Relaxed surfaces of AsY3Zn2Al2Ge4 (R3m)

Miller indices refer to the conventional cell with roughly a = 4.2 Å, c = 51.3 Å. A slab's termination, or an adsorbate's site, needn't be the most stable one. Unless it was free, the lattice is the bulk crystal's, which may come from another functional.

A (01-18) slab (8 Al, 4 As, 16 Ge, 12 Y and 8 Zn atoms), relaxed in r2SCAN with the first 22 atoms held:
48
Lattice="4.1491 0 0 0 19.5305 0 0 0 26.8696" pbc="T T F"
Zn 0 9.519 11.011
Ge 0 0.605 11.491
Ge 2.075 8.323 11.713
Y 2.075 18.057 11.695
Y 0 6.266 11.929
As 0 16.009 11.917
Ge 2.075 4.142 12.108
Y 2.075 14.001 12.161
Ge 0 11.859 12.329
Al 0 2.806 12.73
Al 2.075 10.534 12.958
Zn 0 0.023 13.912
Zn 2.075 7.756 14.142
Ge 2.075 18.372 14.622
Ge 0 6.56 14.844
Y 0 16.294 14.826
As 2.075 14.246 15.048
Y 2.075 4.504 15.06
Ge 0 2.379 15.239
Y 0 12.239 15.292
Ge 2.075 10.096 15.46
Al 2.075 1.043 15.861
Ge 2.075 2.31 8.221
Zn 0 3.558 8.157
Zn 2.075 11.302 8.405
Ge 0 10.051 8.5
Y 0 0.278 8.674
As 2.075 17.766 8.749
Ge 0 5.955 8.863
Y 2.075 8.057 8.884
Ge 2.075 13.697 9.084
Y 0 15.804 9.108
Al 2.075 4.642 9.583
Al 0 12.4 9.818
Zn 2.075 1.826 10.722
Al 0 8.75 16.131
Zn 2.075 17.559 16.997
Zn 0 5.8 17.229
Y 2.075 14.426 17.867
Ge 0 16.482 17.994
Y 0 2.672 18.062
Ge 2.075 4.713 18.217
As 0 12.472 18.234
Y 2.075 10.491 18.26
Ge 2.075 0.656 18.441
Al 0 18.84 18.47
Al 2.075 7.079 18.718
Ge 0 8.425 18.714

A (0001) slab (2 Al, 1 As, 4 Ge, 3 Y and 2 Zn atoms), relaxed in r2SCAN with the first 4 atoms held:
12
Lattice="4.1491 0 0 -2.0746 3.5932 0 0 0 30.4791" pbc="T T F"
Y 2.075 1.198 13.586
Ge 0 2.395 15.297
Zn 0 0 15.978
Al 0 2.395 17.823
Al 0 0 7.881
Ge 2.075 1.198 8.295
Y 0 2.395 10.332
As 0 0 11.9
Ge 0 0 18.656
Y 2.075 1.198 20.476
Ge 0 2.395 22.183
Zn 0 0 22.553

A (0 1 -1 11) slab (8 Al, 4 As, 16 Ge, 12 Y and 8 Zn atoms), relaxed in r2SCAN with the first 20 atoms held:
48
Lattice="4.1491 0 0 2.0746 21.5223 0 0 0 25.9007" pbc="T T F"
Y 4.149 15.105 10.792
As 2.075 17.127 10.843
Y 4.149 19.186 10.922
Ge 2.075 21.271 11.022
Al 4.149 11.559 11.076
Zn 4.149 8.638 11.844
Ge 2.075 3.158 12.146
Y 4.149 5.287 12.279
Ge 2.075 7.353 12.364
Al 4.149 1.746 12.568
Zn 2.075 20.343 13.333
Ge 4.149 10.761 13.488
Y 2.075 12.906 13.634
As 4.149 14.927 13.684
Y 2.075 16.986 13.763
Al 2.075 9.359 13.917
Ge 4.149 19.072 13.863
Zn 2.075 6.438 14.686
Ge 4.149 0.959 14.988
Y 2.075 3.087 15.121
Ge 4.149 15.175 7.684
Ge 2.075 1.911 8.027
Y 2.075 17.328 8.022
As 4.149 19.319 7.955
Zn 4.149 3.148 8.148
Y 2.075 21.343 8.186
Al 2.075 14.072 8.361
Ge 4.149 5.416 9.216
Ge 4.149 9.518 9.408
Zn 2.075 10.748 9.377
Y 2.075 7.463 9.519
Al 2.075 4.002 9.726
Zn 2.075 1.055 10.43
Ge 2.075 12.953 10.618
Ge 4.149 5.181 15.309
Al 4.149 21.072 15.442
Zn 4.149 17.981 16.122
Y 4.149 10.788 16.326
Al 4.149 7.339 16.423
Ge 2.075 8.67 16.453
Y 4.149 14.731 16.5
As 2.075 12.725 16.574
Ge 2.075 16.724 16.912
Zn 4.149 3.937 17.464
Al 2.075 18.978 17.772
Y 4.149 0.916 17.875
Ge 4.149 20.307 17.919
Ge 2.075 2.879 18.112

A (0 1 -1 14) slab (10 Al, 5 As, 20 Ge, 15 Y and 10 Zn atoms), relaxed in r2SCAN with the first 24 atoms held:
60
Lattice="4.1491 0 0 0 23.8915 0 0 0 29.1348" pbc="T T F"
Ge 0 9.694 12.446
Al 2.075 8.251 12.705
Y 2.075 11.806 12.845
Ge 0 23.674 12.769
Al 2.075 22.222 13.02
Zn 2.075 5.259 13.121
As 0 13.807 13.136
Y 2.075 1.88 13.154
Zn 2.075 19.226 13.431
Ge 0 3.922 13.484
Y 2.075 15.842 13.459
Ge 0 17.901 13.806
Ge 2.075 7.172 15.005
Al 0 5.729 15.265
Ge 2.075 21.152 15.329
Y 0 9.284 15.405
Al 0 19.7 15.579
Zn 0 2.737 15.68
As 2.075 11.286 15.695
Y 0 23.25 15.714
Ge 2.075 1.4 16.044
Y 0 13.32 16.019
Zn 0 16.705 15.99
Ge 2.075 15.379 16.366
Ge 0 4.874 7.572
Al 2.075 3.673 8.106
Y 2.075 6.937 8.114
Ge 0 8.985 8.228
Zn 2.075 10.209 8.495
Ge 2.075 12.331 9.797
Ge 2.075 2.115 10.054
Al 0 10.87 10.16
Y 0 14.338 10.372
Zn 0 7.837 10.51
As 2.075 16.352 10.544
Al 0 0.928 10.565
Y 0 4.436 10.625
Ge 2.075 6.455 10.936
Y 0 18.32 10.998
Ge 2.075 20.426 11.121
Zn 0 21.669 11.153
Ge 0 4.655 17.529
Al 2.075 3.205 17.843
Al 2.075 17.33 17.824
Y 2.075 6.815 17.956
Ge 0 18.657 18
Y 2.075 20.735 18.144
Zn 2.075 0.076 18.162
As 0 8.773 18.22
Zn 2.075 14.047 18.466
Y 2.075 10.864 18.59
Ge 0 22.641 18.804
Ge 0 12.968 19.02
Al 0 0.902 19.918
Ge 2.075 2.201 20.232
Y 0 4.351 20.358
As 2.075 6.22 20.841
Zn 0 11.352 20.895
Y 0 8.264 21.046
Ge 2.075 10.202 21.521
